Relaxed structures: Pnma ZrPtGe(001) on R-3m NaYS2(0001)

1 cell of ZrPtGe(001) on 2 of NaYS2(0001), with [010] along [11-20]; the film is strained by +2.7% and −0.5% in the plane and −0.6% along its normal. The learned potential PET-MAD placed the film on the substrate, for up to three pairs of terminations. DFT then relaxed up to 6 Å on each side of the interface, with the rest of the substrate held and the rest of the film rigid, and the same atoms of each slab alone.

The interface (6 Ge, 6 Na, 6 Pt, 12 S, 6 Y and 6 Zr atoms), relaxed in r2SCAN+rVV10:
42
Lattice="-1.9793 3.4283 0 -5.9381 -3.4283 0 0 0 43.2" pbc="T T F"
Na -3.988 -0.017 6.565
S -1.995 -1.152 7.914
S -5.93 -1.136 7.975
Y -1.961 1.151 9.427
Y -3.981 -2.298 9.493
S -3.938 0.014 10.968
S -0.023 -0.012 10.97
Na -5.938 -1.143 12.745
Na -1.979 -1.143 12.745
S -3.959 -2.286 14.508
S -1.979 1.143 14.508
Y -3.959 0 16.023
Y 0 0 16.023
S -5.938 -1.143 17.538
S -1.979 -1.143 17.538
Na -3.959 -2.286 19.301
Na -1.979 1.143 19.301
S -1.996 3.416 21.021
S -3.94 0.008 21.108
Y -5.97 -1.165 22.532
Y -3.916 2.307 22.609
S -6.027 1.087 24.068
S -1.904 1.183 24.113
Na -3.945 0.003 25.278
Pt -6.43 0.854 26.568
Ge -4.037 2.234 27.02
Zr -1.388 1.477 27.162
Zr -4.256 -0.179 28.462
Ge -7.012 0.515 28.877
Pt -3.296 2.66 29.373
Pt -6.538 -1.497 30.262
Ge -2.904 0.601 30.753
Zr -5.596 1.331 31.158
Zr -2.606 3.059 32.237
Ge -5.891 -1.125 32.703
Pt -3.607 0.194 33.139
Pt -6.275 0.939 34.109
Ge -4.004 2.251 34.459
Zr -1.196 1.587 35.151
Zr -4.292 -0.193 36.035
Ge -6.883 0.594 36.684
Pt -3.211 2.698 36.682

The slab of R-3m NaYS2(0001) alone (6 Na, 12 S and 6 Y atoms), relaxed in r2SCAN+rVV10:
24
Lattice="-1.9793 3.4283 0 -5.9381 -3.4283 0 0 0 32" pbc="T T F"
Na -3.988 -0.017 6.542
S -1.995 -1.152 7.891
S -5.93 -1.136 7.952
Y -1.961 1.151 9.404
Y -3.981 -2.298 9.47
S -3.938 0.014 10.945
S -0.023 -0.012 10.947
Na -5.938 -1.143 12.723
Na -1.979 -1.143 12.723
S -3.959 -2.286 14.485
S -1.979 1.143 14.485
Y -3.959 0 16
Y 0 0 16
S -5.938 -1.143 17.516
S -1.979 -1.143 17.516
Na -3.959 -2.286 19.278
Na -1.979 1.143 19.278
S -5.916 -3.416 21.052
S -3.981 -0.013 21.054
Y -3.938 2.296 22.531
Y -5.959 -1.156 22.596
S -3.944 -2.275 24.11
S -1.988 1.139 24.051
Na -3.933 0.018 25.458

The strained slab of Pnma ZrPtGe(001) alone (6 Ge, 6 Pt and 6 Zr atoms), relaxed in r2SCAN+rVV10:
18
Lattice="-1.9793 3.4283 0 -5.9381 -3.4283 0 0 0 23.04" pbc="T T F"
Pt -6.207 0.971 6.541
Ge -3.938 2.283 6.583
Zr -1.314 1.514 7.192
Zr -4.182 -0.143 8.137
Ge -6.973 0.531 8.764
Pt -3.306 2.648 9.106
Pt -6.569 -1.521 10.078
Ge -2.914 0.589 10.53
Zr -5.575 1.337 10.984
Zr -2.604 3.054 12.039
Ge -5.889 -1.131 12.505
Pt -3.605 0.189 12.941
Pt -6.273 0.933 13.911
Ge -4.002 2.246 14.262
Zr -1.194 1.582 14.954
Zr -4.29 -0.199 15.837
Ge -6.881 0.588 16.486
Pt -3.209 2.693 16.485

The interface (6 Ge, 6 Na, 6 Pt, 12 S, 6 Y and 6 Zr atoms), relaxed in r2SCAN+rVV10:
42
Lattice="-1.9793 3.4283 0 -5.9381 -3.4283 0 0 0 44.8" pbc="T T F"
Na -3.988 -0.017 7.097
S -1.995 -1.152 8.446
S -5.93 -1.136 8.507
Y -3.981 -2.298 10.024
Y -1.961 1.151 9.958
S -3.938 0.014 11.5
S -0.023 -0.012 11.502
Na -5.938 -1.143 13.277
Na -1.979 -1.143 13.277
S -3.959 -2.286 15.04
S -1.979 1.143 15.04
Y -3.959 0 16.555
Y 0 0 16.555
S -5.938 -1.143 18.07
S -1.979 -1.143 18.07
Na -3.959 -2.286 19.833
Na -1.979 1.143 19.833
S -5.88 -3.384 21.62
S -4.012 -0.022 21.577
Y -1.953 -1.117 23.015
Y -5.932 -1.127 23.197
S -2 1.142 24.409
S -3.953 -2.266 24.835
Na -3.694 0.173 26.068
Ge -1.246 1.593 27.27
Zr -4.635 -2.65 27.65
Zr -1.409 -0.787 28.71
Ge -4.186 -0.104 28.927
Pt -6.424 -1.394 29.702
Pt -3.695 -2.105 30.525
Ge -0.111 -0.035 31.02
Zr -2.822 0.685 31.364
Zr -5.705 -0.979 32.479
Ge -3.03 -1.721 32.971
Pt -0.792 -0.431 33.374
Pt -3.537 0.273 34.527
Ge -1.24 1.596 34.682
Zr -4.459 -2.544 35.245
Zr -1.336 -0.742 36.399
Pt -6.489 -1.421 36.971
Ge -3.885 0.073 37.128
Pt -3.928 -2.238 37.76

The strained slab of Pnma ZrPtGe(001) alone (6 Ge, 6 Pt and 6 Zr atoms), relaxed in r2SCAN+rVV10:
18
Lattice="-1.9793 3.4283 0 -5.9381 -3.4283 0 0 0 24" pbc="T T F"
Ge -1.193 1.634 6.75
Zr -4.595 -2.615 7.343
Zr -1.395 -0.768 8.155
Ge -4.109 -0.049 8.412
Pt -6.418 -1.383 9.213
Pt -3.704 -2.101 10.048
Ge -0.138 -0.043 10.522
Zr -2.827 0.69 10.88
Zr -5.711 -0.975 11.992
Ge -3.033 -1.714 12.487
Pt -0.795 -0.424 12.89
Pt -3.539 0.28 14.043
Ge -1.243 1.603 14.197
Zr -4.462 -2.538 14.761
Zr -1.338 -0.735 15.915
Pt -6.492 -1.415 16.486
Ge -3.887 0.079 16.643
Pt -3.931 -2.232 17.275

The interface (6 Ge, 6 Na, 6 Pt, 12 S, 6 Y and 6 Zr atoms), relaxed in r2SCAN+rVV10:
42
Lattice="-1.9793 3.4283 0 -5.9381 -3.4283 0 0 0 44.8" pbc="T T F"
Na -3.988 -0.017 6.966
S -1.995 -1.152 8.315
S -5.93 -1.136 8.377
Y -1.961 1.151 9.828
Y -3.981 -2.298 9.894
S -3.938 0.014 11.369
S -0.023 -0.012 11.371
Na -5.938 -1.143 13.147
Na -1.979 -1.143 13.147
S -3.959 -2.286 14.909
S -1.979 1.143 14.909
Y -3.959 0 16.424
Y 0 0 16.424
S -5.938 -1.143 17.94
S -1.979 -1.143 17.94
Na -3.959 -2.286 19.702
Na -1.979 1.143 19.702
S -3.942 0.006 21.482
S -1.988 3.42 21.458
Y -5.95 -1.153 22.969
Y -3.945 2.29 22.996
S -5.954 1.13 24.421
S -1.96 1.149 24.561
Na -4.051 -0.058 25.857
Pt -1.719 1.28 27.156
Ge -7.695 0.115 27.944
Pt -4.329 2.06 28.105
Zr -5.185 -0.723 28.846
Zr -2.275 0.958 29.765
Ge -4.994 1.674 30.412
Pt -7.34 0.319 30.6
Pt -4.637 -0.406 31.719
Ge -6.876 -1.699 32.136
Zr -3.602 2.476 32.62
Zr -6.625 0.732 33.708
Ge -3.938 -0.004 34.095
Pt -1.576 1.363 34.59
Pt -4.291 2.077 35.407
Ge -7.894 0 36.211
Zr -5.191 -0.724 36.48
Zr -2.459 0.856 37.271
Ge -4.989 1.678 37.91

The strained slab of Pnma ZrPtGe(001) alone (6 Ge, 6 Pt and 6 Zr atoms), relaxed in r2SCAN+rVV10:
18
Lattice="-1.9793 3.4283 0 -5.9381 -3.4283 0 0 0 24" pbc="T T F"
Pt -1.766 1.24 6.702
Ge -7.647 0.13 7.324
Pt -4.324 2.05 7.488
Zr -5.111 -0.692 8.095
Zr -2.291 0.936 9.203
Ge -5.019 1.647 9.773
Pt -7.336 0.31 9.955
Pt -4.611 -0.403 11.081
Ge -6.845 -1.693 11.509
Zr -3.586 2.474 11.986
Zr -6.608 0.73 13.073
Ge -3.921 -0.006 13.46
Pt -1.559 1.361 13.955
Pt -4.274 2.075 14.772
Ge -7.877 -0.002 15.576
Zr -5.175 -0.726 15.845
Zr -2.442 0.854 16.636
Ge -4.973 1.676 17.276
